Relaxed point defects in SiBeO3 (R-3c)

Each is one defect in a periodic cell, named by the atoms that it adds and removes. Nearby atoms may have rearranged, and its site needn't be the most stable one. Unless it was free, the lattice is the bulk crystal's, which may come from another functional.

One interstitial Ni atom (Be24NiO72Si24, charge +1, atomic moments summing to 1 μB), loosely relaxed in r2SCAN:
121
Lattice="0 -5.1759 8.3696 8.9649 -2.588 4.1848 2.2412 6.4699 8.3696" pbc="T T T"
Si 2.234 -1.294 2.101
O 3.691 -1.365 3.128
O 1.572 -0.001 3.152
Si 4.493 -2.573 4.188
Si 8.937 -2.567 4.206
Si 2.251 1.299 4.193
O 3.015 -2.655 5.218
O 0.676 -1.296 5.233
Be 2.235 -1.302 5.191
O 5.126 -1.298 5.201
O 3.022 0.058 5.229
O 2.913 2.603 5.244
O 7.482 -2.625 5.262
Be 6.682 -1.244 5.47
Si 2.237 -3.877 6.29
Si 4.41 -0.071 6.284
Si 2.235 3.91 6.292
O 5.888 -0.321 7.183
O 3.696 -3.943 7.334
O 8.188 -3.947 7.337
O 1.562 -2.596 7.332
Be 4.473 -2.605 7.335
Be 8.976 -2.593 7.347
O 3.661 -1.269 7.323
O 8.182 -1.236 7.336
O 1.478 -0.067 7.329
O 3.821 1.289 7.309
O 1.434 2.639 7.318
O 3.663 3.842 7.335
O 6.043 -2.667 7.355
Be 2.247 1.292 7.391
Ni 6.783 1.022 8.082
Si 4.486 -5.164 8.382
Si 8.962 -5.176 8.375
Si 6.718 -1.376 8.357
Si 2.234 -1.298 8.377
Si 4.457 2.609 8.361
O 7.504 -5.25 9.417
O 3.026 -5.231 9.434
O 0.665 -3.871 9.428
Be 2.236 -3.88 9.399
O 5.156 -3.889 9.431
Be 6.724 -3.9 9.402
O 3.03 -2.531 9.425
O 7.512 -2.54 9.433
O 5.28 -1.36 9.43
O 9.756 -1.365 9.429
O 2.919 0.009 9.413
O 5.276 1.335 9.389
O 9.759 1.362 9.446
O 3.013 2.526 9.398
O 7.51 2.509 9.416
Be 2.244 3.895 9.426
O 5.155 3.88 9.401
Be 6.721 3.878 9.442
O 3.021 5.25 9.428
Be 4.472 -0.013 9.529
O 7.456 -0.078 9.672
Be 9.022 -0.008 9.653
Si 4.472 -2.599 10.475
Si 9.007 -2.592 10.474
Si 2.258 1.305 10.47
Si 6.752 1.301 10.589
Be 6.751 -1.264 11.3
Be 4.466 -5.189 11.413
O 8.172 -6.525 11.519
O 6.036 -5.178 11.482
Be 8.978 -5.197 11.499
O 3.729 -3.822 11.539
O 8.201 -3.836 11.484
O 1.504 -2.666 11.511
O 5.966 -2.641 11.487
Be 2.26 -1.298 11.535
O 3.82 -1.283 11.497
O 1.5 0.078 11.519
O 5.934 0.075 11.538
O 3.727 1.24 11.496
O 6.049 2.598 11.517
O 10.523 2.603 11.538
O 3.697 3.945 11.509
O 8.174 3.934 11.494
O 8.303 -1.335 11.573
O 8.201 1.249 11.576
Be 4.483 2.602 11.618
Be 8.975 2.605 11.607
Si 6.747 -3.906 12.398
Si 4.483 0.005 12.571
Si 8.971 -0.025 12.594
O 7.481 -5.055 13.628
O 5.305 -3.91 13.648
O 9.761 -3.945 13.593
O 5.258 -1.191 13.592
O 9.746 -1.242 13.636
O 3.02 -0.048 13.605
O 7.505 -0.033 13.623
Be 2.248 1.304 13.594
O 5.154 1.317 13.601
Be 6.717 1.326 13.64
O 9.648 1.288 13.622
O 3.026 2.653 13.602
O 7.511 2.657 13.609
O 7.364 -2.615 13.669
Be 4.461 -2.537 13.681
Be 8.966 -2.605 13.781
Si 9.015 -5.173 14.665
Be 6.488 -3.539 14.654
Si 6.697 -1.157 14.668
Si 8.972 2.572 14.655
O 5.849 -2.374 15.603
O 8.457 -3.847 15.653
O 8.177 -1.346 15.699
Be 8.978 -0.001 15.714
O 10.542 0 15.702
O 6.024 0.065 15.704
O 8.184 1.34 15.702
O 3.686 1.375 15.713
Be 4.451 0.025 15.772
Si 9.015 -2.582 16.747
O 9.649 -1.294 17.788
O 7.501 0.057 17.794
Si 8.969 -0.021 18.833

One interstitial Ni atom (Be24NiO72Si24, charge +3, atomic moments summing to 1 μB), loosely relaxed in r2SCAN:
121
Lattice="0 -5.1759 8.3696 8.9649 -2.588 4.1848 2.2412 6.4699 8.3696" pbc="T T T"
Si 0.003 0.001 0.007
Si 2.216 -1.289 2.097
O 3.703 -1.386 3.106
O 1.575 0.007 3.145
Si 4.48 -2.57 4.224
Si 2.256 1.3 4.19
O 7.486 -2.651 5.204
O 3.017 -2.645 5.22
O 0.673 -1.293 5.225
Be 2.233 -1.29 5.241
O 5.157 -1.276 5.238
Be 6.714 -1.292 5.244
O 3.033 0.062 5.219
O 2.919 2.61 5.215
Si 2.247 -3.871 6.292
Si 6.723 -3.881 6.282
Si 4.417 -0.026 6.301
Si 2.227 3.897 6.283
O 3.708 -3.951 7.312
O 8.182 -3.945 7.313
O 1.572 -2.586 7.322
O 6.045 -2.6 7.327
O 3.691 -1.242 7.321
O 8.182 -1.233 7.325
O 1.455 -0.071 7.325
O 5.949 -0.108 7.316
O 3.803 1.313 7.305
O 1.441 2.647 7.306
O 3.684 3.848 7.304
Be 4.475 -2.593 7.375
Be 8.975 -2.592 7.388
Be 2.229 1.289 7.366
Ni 6.714 1.284 8.267
Si 4.393 2.652 8.345
Si 4.481 -5.177 8.384
Si 6.73 -1.382 8.382
Si 2.237 -1.295 8.379
Be 6.723 -3.905 9.347
O 7.504 -5.253 9.401
O 3.023 -5.243 9.416
O 0.668 -3.882 9.414
Be 2.242 -3.888 9.417
O 5.157 -3.886 9.411
O 7.518 -2.552 9.407
O 3.025 -2.533 9.409
O 5.274 -1.366 9.414
O 9.755 -1.366 9.418
O 2.91 0.012 9.408
O 5.291 1.343 9.395
O 9.742 1.368 9.406
O 3.008 2.53 9.402
O 7.481 2.509 9.439
O 5.138 3.881 9.398
O 3.021 5.241 9.415
O 7.423 -0.024 9.483
Be 9.015 -0.006 9.544
Be 4.453 -0.05 9.633
Be 2.235 3.895 9.563
Be 6.68 3.922 9.632
Si 4.469 -2.597 10.448
Si 8.986 -2.586 10.453
Si 2.246 1.297 10.459
Si 6.758 1.298 10.721
Be 8.986 -5.194 11.44
O 8.166 -6.52 11.514
Be 4.447 -5.192 11.458
O 6.025 -5.193 11.479
O 3.72 -3.816 11.52
O 8.193 -3.84 11.474
O 1.472 -2.651 11.511
O 5.951 -2.648 11.479
O 3.829 -1.268 11.475
O 8.287 -1.302 11.526
O 1.472 0.058 11.495
O 5.94 0.053 11.534
O 3.742 1.222 11.464
O 6.034 2.606 11.532
O 10.533 2.609 11.503
O 3.683 3.945 11.5
O 8.157 3.927 11.484
Be 2.265 -1.298 11.579
Be 6.733 -1.297 11.584
O 8.219 1.242 11.561
Be 4.456 2.6 11.673
Be 8.995 2.618 11.711
Si 6.723 -3.901 12.328
Si 4.473 0.003 12.595
Si 8.991 -0.012 12.592
O 7.458 -5.057 13.65
O 9.732 -3.96 13.611
O 5.332 -3.93 13.642
O 7.386 -2.637 13.636
Be 8.982 -2.598 13.634
O 5.28 -1.227 13.588
O 9.75 -1.24 13.603
O 3.015 -0.057 13.585
O 7.506 -0.062 13.611
O 5.158 1.312 13.599
O 9.642 1.302 13.606
O 3.037 2.65 13.588
O 7.511 2.654 13.602
Be 4.481 -2.569 13.668
Be 2.26 1.302 13.722
Be 6.722 1.306 13.788
Be 6.726 -3.826 14.531
Si 9.025 -5.223 14.657
Si 6.72 -1.219 14.677
O 5.886 -2.482 15.627
O 8.285 -3.853 15.688
O 8.189 -1.361 15.702
O 6.039 0.034 15.683
Be 8.971 0.005 15.714
O 10.538 0.002 15.679
O 3.684 1.368 15.686
O 8.175 1.352 15.687
Be 4.471 0.027 15.769
Si 9.056 -2.533 16.739
Si 11.202 1.291 16.739
O 9.655 -1.282 17.787
O 7.508 0.051 17.782
Si 8.965 -0.015 18.812
